Relaxed structures: R-3m KLaTe2(0001) on Amm2 BaTiO3(100)

6 cells of KLaTe2(0001) on 7 of BaTiO3(100), with [1-210] along [01-3]; the film is strained by +3.4% and −4.7% in the plane and +0.8% along its normal. The learned potential PET-MAD placed the film on the substrate, for up to three pairs of terminations. DFT then relaxed up to 6 Å on each side of the interface, with the rest of the substrate held and the rest of the film rigid, and the same atoms of each slab alone.

The interface (35 Ba, 18 K, 18 La, 105 O, 36 Te and 35 Ti atoms), relaxed in r2SCAN+rVV10:
247
Lattice="4.0345 8.0268 0 -12.0296 4.0134 0 0 0 57.6" pbc="T T F"
O -5.959 2.065 7.112
O -1.946 2.065 7.112
O -9.962 6.078 7.112
O -5.949 6.078 7.112
O -1.935 6.078 7.112
O 2.078 6.078 7.112
O -5.938 10.091 7.112
Ba -8.012 4.011 7.159
Ba -3.998 4.011 7.159
Ba 0.015 4.011 7.159
Ba -8.001 8.024 7.159
Ba -3.988 8.024 7.159
Ba 0.026 8.024 7.159
Ba -7.991 12.038 7.159
O -3.943 2.046 9.018
Ti -2.029 1.973 9.004
O 0.071 2.046 9.018
O -9.982 4.082 9.018
O -5.968 4.082 9.018
O -1.955 4.082 9.018
Ti -10.046 5.986 9.004
Ti -6.032 5.987 9.004
Ti -2.019 5.987 9.004
Ti 1.995 5.987 9.004
O -7.945 6.06 9.018
O -3.932 6.06 9.018
O 0.081 6.06 9.018
O -9.971 8.095 9.018
O -5.958 8.095 9.018
O -1.944 8.095 9.018
O 2.069 8.095 9.018
Ti -6.022 10 9.004
Ti -2.008 10 9.004
O -7.935 10.073 9.018
O -3.921 10.073 9.018
O -5.96 2.062 11.047
O -1.947 2.062 11.047
O -9.963 6.075 11.047
O -5.95 6.075 11.047
O -1.936 6.075 11.047
O 2.077 6.075 11.047
O -5.939 10.089 11.047
Ba -12.024 4.017 11.055
Ba -8.01 4.017 11.055
Ba -3.997 4.017 11.055
Ba 0.017 4.017 11.055
Ba -8 8.03 11.055
Ba -3.986 8.03 11.055
Ba 0.027 8.03 11.055
Ti -2.043 1.965 13.017
O -3.927 2.055 13.017
O 0.087 2.055 13.017
O -9.974 4.095 13.017
O -5.961 4.095 13.017
O -1.947 4.095 13.017
Ti -10.059 5.979 13.017
Ti -6.046 5.979 13.017
Ti -2.032 5.979 13.017
Ti 1.981 5.979 13.017
O -7.929 6.069 13.017
O -3.916 6.069 13.017
O 0.097 6.069 13.017
O -9.963 8.108 13.017
O -5.95 8.108 13.017
O -1.937 8.108 13.017
O 2.077 8.108 13.017
Ti -6.035 9.992 13.017
Ti -2.022 9.992 13.017
O -7.919 10.082 13.017
O -3.905 10.082 13.017
O -5.96 2.062 15.002
O -1.946 2.062 15.002
Ba -12.024 4.019 15.002
Ba -8.011 4.019 15.002
Ba -3.997 4.019 15.002
Ba 0.016 4.019 15.002
O -9.963 6.075 15.002
O -5.949 6.075 15.002
O -1.936 6.075 15.002
O 2.078 6.075 15.002
Ba -8 8.032 15.002
Ba -3.987 8.032 15.002
Ba 0.026 8.032 15.002
O -5.939 10.088 15.002
Ti -2.043 1.965 16.988
O -3.927 2.055 16.988
O 0.087 2.055 16.988
O -9.974 4.095 16.988
O -5.961 4.095 16.988
O -1.947 4.095 16.988
Ti -10.059 5.979 16.988
Ti -6.046 5.979 16.988
Ti -2.032 5.979 16.988
Ti 1.981 5.979 16.988
O -7.929 6.069 16.988
O -3.916 6.069 16.988
O 0.097 6.069 16.988
O -9.963 8.108 16.988
O -5.95 8.108 16.988
O -1.937 8.108 16.988
O 2.077 8.108 16.988
Ti -6.035 9.992 16.988
Ti -2.022 9.992 16.988
O -7.919 10.082 16.988
O -3.905 10.082 16.988
O -5.96 2.062 18.974
O -1.946 2.062 18.974
Ba -12.024 4.019 18.974
Ba -8.011 4.019 18.974
Ba -3.997 4.019 18.974
Ba 0.016 4.019 18.974
O -9.963 6.075 18.974
O -5.949 6.075 18.974
O -1.936 6.075 18.974
O 2.078 6.075 18.974
Ba -8 8.032 18.974
Ba -3.987 8.032 18.974
Ba 0.026 8.032 18.974
O -5.939 10.088 18.974
Ti -10.068 5.963 20.945
Ti -2.046 5.962 20.934
Ti 1.972 5.962 20.93
O 0.116 6.077 20.948
Ti -2.038 9.979 20.935
Ti -2.057 1.953 20.953
O -3.911 2.061 20.964
O 0.106 2.07 20.967
O -9.969 4.111 20.957
O -5.948 4.108 20.96
O -1.939 4.109 20.958
Ti -6.055 5.964 20.953
O -7.912 6.074 20.956
O -3.897 6.077 20.962
O -9.953 8.124 20.961
O -5.945 8.124 20.961
O -1.928 8.125 20.959
O 2.088 8.126 20.964
Ti -6.057 9.979 20.955
O -7.911 10.091 20.962
O -3.889 10.093 20.954
O -1.898 6.08 22.942
O 2.064 6.084 22.947
Ba 0.012 0.03 23.025
O -5.964 2.073 22.956
O -1.941 2.077 22.966
Ba -8.005 4.031 22.988
Ba -3.999 4.008 23.028
Ba 0.025 4.019 22.997
O -9.931 6.071 22.963
O -5.937 6.079 22.957
Ba -7.988 8.009 23.026
Ba -3.998 8.05 23.005
Ba 0.032 8.036 22.997
O -5.928 10.106 22.951
Ti -2.078 5.982 24.805
Ti 2.026 5.966 24.809
Ti -2.081 9.99 24.833
O -7.903 10.117 24.848
Ti -2.078 1.95 24.877
O -3.887 2.074 24.939
O 0.168 2.078 24.917
O -5.935 4.138 24.944
O -1.884 4.168 24.947
Ti -10.05 5.941 24.864
Ti -6.012 5.973 24.877
O -3.865 6.098 24.85
O -9.933 8.167 24.941
O -5.923 8.172 24.905
O -1.916 8.153 24.918
Ti -6.092 9.956 24.856
O -3.873 10.146 24.926
O -9.905 4.138 24.962
O -7.834 6.09 24.962
O 0.193 6.125 25.015
O 2.088 8.172 24.957
K 0.102 3.892 26.721
K -7.883 4.165 26.799
K -0.102 8.205 26.787
Te -5.109 5.917 28.418
Te -2.173 2.029 28.514
Te -2.833 9.758 28.527
Te -7.581 10.012 28.498
Te -9.804 6.029 28.566
Te -0.369 5.972 28.963
La -4.695 3.267 30.311
La -7.378 7.306 30.27
La -9.388 3.255 30.374
La -2.785 7.262 30.446
La 2.077 7.296 30.37
La -0.034 3.269 30.553
Te 0.258 0.6 32.189
Te -7.09 4.613 32.189
Te -2.407 4.613 32.189
Te 2.275 4.613 32.189
Te -5.072 8.626 32.189
Te -0.39 8.626 32.189
K -2.22 1.94 34.467
K -9.567 5.953 34.467
K -4.885 5.953 34.467
K -0.203 5.953 34.467
K -7.55 9.967 34.467
K -2.868 9.967 34.467
Te -9.383 3.281 36.75
Te -4.701 3.281 36.75
Te -0.019 3.281 36.75
Te -7.366 7.295 36.75
Te -2.684 7.295 36.75
Te 1.999 7.295 36.75
La 0.228 0.601 38.545
La -7.119 4.615 38.545
La -2.437 4.615 38.545
La 2.245 4.615 38.545
La -5.102 8.628 38.545
La -0.42 8.628 38.545
Te -2.191 1.937 40.343
Te -9.539 5.951 40.343
Te -4.856 5.951 40.343
Te -0.174 5.951 40.343
Te -7.521 9.964 40.343
Te -2.839 9.964 40.343
K -9.351 3.278 42.622
K -4.669 3.278 42.622
K 0.013 3.278 42.622
K -7.334 7.291 42.622
K -2.652 7.291 42.622
K 2.03 7.291 42.622
Te 0.197 0.606 44.905
Te -7.15 4.619 44.905
Te -2.468 4.619 44.905
Te 2.215 4.619 44.905
Te -5.133 8.632 44.905
Te -0.45 8.632 44.905
La -2.178 1.949 46.682
La -9.554 5.942 46.691
La -0.19 5.942 46.691
La -4.843 5.962 46.682
La -7.508 9.975 46.682
La -2.855 9.956 46.691
Te -9.303 3.247 48.472
Te 0.062 3.247 48.472
Te -4.578 3.287 48.492
Te -7.243 7.3 48.492
Te -2.603 7.261 48.472
Te 2.122 7.3 48.492
K -6.982 4.6 50.397
K -9.647 8.613 50.397
K -0.282 8.613 50.397

The strained slab of R-3m KLaTe2(0001) alone (18 K, 18 La and 36 Te atoms), relaxed in r2SCAN+rVV10:
72
Lattice="4.0345 8.0268 0 -12.0296 4.0134 0 0 0 38.4" pbc="T T F"
K -7.313 4.594 7.36
K 2.053 4.594 7.359
K -0.612 8.609 7.359
Te -9.718 5.897 9.242
Te -0.353 5.898 9.241
Te -3.018 9.911 9.242
Te -2.314 1.932 9.256
Te -4.979 5.944 9.257
Te -7.644 9.958 9.256
La -4.713 3.256 11.029
La -7.378 7.269 11.029
La 1.987 7.27 11.029
La -9.424 3.235 11.07
La -0.059 3.235 11.07
La -2.724 7.248 11.07
Te 0.233 0.567 12.843
Te -7.114 4.58 12.843
Te -2.432 4.58 12.843
Te 2.251 4.58 12.843
Te -5.097 8.594 12.843
Te -0.414 8.594 12.843
K -2.244 1.907 15.122
K -9.592 5.921 15.122
K -4.91 5.921 15.122
K -0.227 5.921 15.122
K -7.575 9.934 15.122
K -2.892 9.934 15.122
Te -9.408 3.248 17.405
Te -4.725 3.248 17.405
Te -0.043 3.248 17.405
Te -7.39 7.262 17.405
Te -2.708 7.262 17.405
Te 1.974 7.262 17.405
La 0.204 0.569 19.2
La -7.144 4.582 19.2
La -2.461 4.582 19.2
La 2.221 4.582 19.2
La -5.126 8.595 19.2
La -0.444 8.595 19.2
Te -2.216 1.905 20.998
Te -9.563 5.918 20.998
Te -4.881 5.918 20.998
Te -0.199 5.918 20.998
Te -7.546 9.931 20.998
Te -2.863 9.931 20.998
K -9.376 3.245 23.277
K -4.694 3.245 23.277
K -0.011 3.245 23.277
K -7.359 7.258 23.277
K -2.676 7.258 23.277
K 2.006 7.258 23.277
Te 0.173 0.573 25.559
Te -7.174 4.586 25.559
Te -2.492 4.586 25.559
Te 2.19 4.586 25.559
Te -5.157 8.6 25.559
Te -0.475 8.6 25.559
La -2.203 1.916 27.337
La -9.579 5.91 27.346
La -4.868 5.929 27.337
La -0.214 5.91 27.346
La -7.533 9.943 27.337
La -2.879 9.923 27.346
Te -9.327 3.215 29.127
Te 0.038 3.215 29.127
Te -4.602 3.254 29.147
Te -2.627 7.228 29.127
Te -7.267 7.268 29.147
Te 2.097 7.268 29.147
K -7.006 4.567 31.052
K -9.671 8.581 31.052
K -0.306 8.581 31.052

The interface (35 Ba, 18 K, 18 La, 105 O, 36 Te and 35 Ti atoms), relaxed in r2SCAN+rVV10:
247
Lattice="4.0345 8.0268 0 -12.0296 4.0134 0 0 0 57.6" pbc="T T F"
O -3.857 2.098 6.964
O 0.157 2.098 6.964
O -9.929 4.159 6.965
O -5.915 4.159 6.965
O -1.902 4.159 6.965
O -7.859 6.111 6.964
O -3.846 6.111 6.964
O 0.167 6.111 6.964
O -9.918 8.173 6.965
O -5.905 8.173 6.965
O -1.891 8.173 6.965
O 2.122 8.173 6.965
O -7.849 10.124 6.964
O -3.835 10.124 6.964
Ti -2.057 1.95 7.085
Ti -10.073 5.963 7.085
Ti -6.06 5.963 7.085
Ti -2.047 5.963 7.085
Ti 1.967 5.964 7.085
Ti -6.049 9.977 7.085
Ti -2.036 9.977 7.085
Ba -12.021 4.019 8.882
Ba -8.008 4.019 8.882
Ba -3.995 4.019 8.882
Ba 0.019 4.019 8.882
Ba -7.997 8.033 8.882
Ba -3.984 8.033 8.882
Ba 0.029 8.033 8.882
O -5.952 2.068 8.964
O -1.939 2.068 8.964
O -9.955 6.081 8.964
O -5.942 6.081 8.964
O -1.928 6.081 8.964
O 2.085 6.081 8.964
O -5.931 10.095 8.964
Ti -2.062 1.947 10.966
O -3.906 2.064 10.95
O 0.108 2.064 10.95
O -9.963 4.114 10.951
O -5.95 4.114 10.951
O -1.936 4.114 10.951
Ti -10.078 5.961 10.966
Ti -6.065 5.961 10.966
Ti -2.051 5.961 10.966
Ti 1.962 5.961 10.966
O -7.908 6.078 10.95
O -3.895 6.078 10.95
O 0.118 6.078 10.95
O -9.953 8.127 10.951
O -5.939 8.127 10.951
O -1.926 8.127 10.951
O 2.088 8.127 10.951
Ti -6.054 9.974 10.966
Ti -2.041 9.974 10.966
O -7.898 10.091 10.95
O -3.884 10.091 10.95
O -5.96 2.062 12.931
O -1.946 2.062 12.931
Ba -12.024 4.019 12.931
Ba -8.011 4.019 12.931
Ba -3.997 4.019 12.931
Ba 0.016 4.019 12.931
O -9.963 6.075 12.931
O -5.949 6.075 12.931
O -1.936 6.075 12.931
O 2.078 6.075 12.931
Ba -8 8.032 12.931
Ba -3.987 8.032 12.931
Ba 0.026 8.032 12.931
O -5.939 10.088 12.931
Ti -2.043 1.965 14.917
O -3.927 2.055 14.917
O 0.087 2.055 14.917
O -9.974 4.095 14.917
O -5.961 4.095 14.917
O -1.947 4.095 14.917
Ti -10.059 5.979 14.917
Ti -6.046 5.979 14.917
Ti -2.032 5.979 14.917
Ti 1.981 5.979 14.917
O -7.929 6.069 14.917
O -3.916 6.069 14.917
O 0.097 6.069 14.917
O -9.963 8.108 14.917
O -5.95 8.108 14.917
O -1.937 8.108 14.917
O 2.077 8.108 14.917
Ti -6.035 9.992 14.917
Ti -2.022 9.992 14.917
O -7.919 10.082 14.917
O -3.905 10.082 14.917
O -5.96 2.062 16.903
O -1.946 2.062 16.903
Ba -12.024 4.019 16.903
Ba -8.011 4.019 16.903
Ba -3.997 4.019 16.903
Ba 0.016 4.019 16.903
O -9.963 6.075 16.903
O -5.949 6.075 16.903
O -1.936 6.075 16.903
O 2.078 6.075 16.903
Ba -8 8.032 16.903
Ba -3.987 8.032 16.903
Ba 0.026 8.032 16.903
O -5.939 10.088 16.903
Ti -2.043 1.965 18.889
O -3.927 2.055 18.889
O 0.087 2.055 18.889
O -9.974 4.095 18.889
O -5.961 4.095 18.889
O -1.947 4.095 18.889
Ti -10.059 5.979 18.889
Ti -6.046 5.979 18.889
Ti -2.032 5.979 18.889
Ti 1.981 5.979 18.889
O -7.929 6.069 18.889
O -3.916 6.069 18.889
O 0.097 6.069 18.889
O -9.963 8.108 18.889
O -5.95 8.108 18.889
O -1.937 8.108 18.889
O 2.077 8.108 18.889
Ti -6.035 9.992 18.889
Ti -2.022 9.992 18.889
O -7.919 10.082 18.889
O -3.905 10.082 18.889
Ba -3.994 4.017 20.839
Ba -8 8.044 20.839
O -5.964 2.064 20.858
O -1.947 2.054 20.87
Ba -12.023 4.023 20.851
Ba -8.015 4.012 20.856
Ba 0.016 4.019 20.862
O -9.967 6.079 20.858
O -5.952 6.075 20.867
O -1.931 6.071 20.856
O 2.073 6.078 20.872
Ba -3.98 8.042 20.855
Ba 0.03 8.035 20.851
O -5.937 10.085 20.855
Ti -2.047 1.981 22.91
O -3.941 2.056 22.865
O 0.066 2.055 22.907
O -9.98 4.08 22.882
O -5.972 4.091 22.88
O -1.955 4.073 22.886
Ti -10.042 6.003 22.894
Ti -6.041 6.002 22.868
Ti -2.018 5.989 22.892
Ti 2.008 5.996 22.905
O -7.94 6.068 22.87
O -3.936 6.065 22.872
O 0.094 6.062 22.902
O -9.965 8.103 22.886
O -5.959 8.088 22.878
O -1.942 8.095 22.878
O 2.069 8.099 22.907
Ti -6.025 10 22.909
Ti -1.999 10.01 22.909
O -7.94 10.08 22.872
O -3.919 10.079 22.913
Ba -11.962 4.099 24.734
Ba -4.026 4.09 24.686
Ba -8.008 7.997 24.708
O -5.907 2.063 24.779
O -1.997 2.066 24.837
Ba -8.053 3.974 24.823
Ba -0.003 4.013 24.846
O -9.943 6.076 24.761
O -5.952 6.083 24.804
O -1.95 6.069 24.762
O 2.114 6.074 24.83
Ba -0.011 7.956 24.763
Ba -3.936 8.067 24.803
O -5.978 10.075 24.784
K -3.18 2.174 27.201
K -8.922 10.16 27.234
K -6.05 6.239 27.298
Te -10.403 3.6 28.935
Te -5.732 3.513 28.998
Te -0.946 3.64 28.984
Te -8.465 7.534 29.048
Te -3.648 7.641 28.968
Te 0.884 7.564 29.067
La -0.74 0.916 30.771
La -8.13 4.881 30.816
La -3.408 4.931 30.765
La -6.083 8.942 30.762
La -1.433 8.93 30.85
La 1.237 4.911 30.877
Te -3.146 2.241 32.597
Te -10.493 6.254 32.597
Te -5.811 6.254 32.597
Te -1.129 6.254 32.597
Te -8.476 10.268 32.597
Te -3.794 10.268 32.597
K -10.306 3.581 34.876
K -5.624 3.582 34.876
K -0.942 3.581 34.876
K -8.289 7.595 34.876
K -3.607 7.595 34.876
K 1.076 7.595 34.876
Te -0.758 0.909 37.158
Te -8.105 4.923 37.158
Te -3.422 4.923 37.158
Te 1.26 4.923 37.158
Te -6.088 8.936 37.158
Te -1.405 8.936 37.158
La -3.176 2.243 38.953
La -10.523 6.256 38.953
La -5.841 6.256 38.953
La -1.159 6.256 38.953
La -8.506 10.27 38.953
La -3.824 10.27 38.953
Te -10.278 3.579 40.751
Te -5.595 3.579 40.751
Te -0.913 3.579 40.751
Te -8.26 7.592 40.751
Te -3.578 7.592 40.751
Te 1.104 7.592 40.751
K -0.726 0.906 43.03
K -8.073 4.919 43.03
K -3.391 4.919 43.03
K 1.291 4.919 43.03
K -6.056 8.933 43.03
K -1.374 8.933 43.03
Te -3.207 2.247 45.313
Te -10.554 6.26 45.313
Te -5.872 6.26 45.313
Te -1.189 6.26 45.313
Te -8.537 10.274 45.313
Te -3.854 10.274 45.313
La -10.264 3.59 47.09
La -5.611 3.57 47.099
La -0.9 3.59 47.09
La -8.276 7.584 47.099
La -3.565 7.604 47.09
La 1.089 7.584 47.099
Te -0.635 0.915 48.901
Te -8.024 4.889 48.88
Te -3.3 4.928 48.901
Te 1.34 4.889 48.88
Te -5.965 8.942 48.901
Te -1.325 8.902 48.88
K -3.038 2.228 50.805
K -5.703 6.242 50.805
K -8.368 10.255 50.805
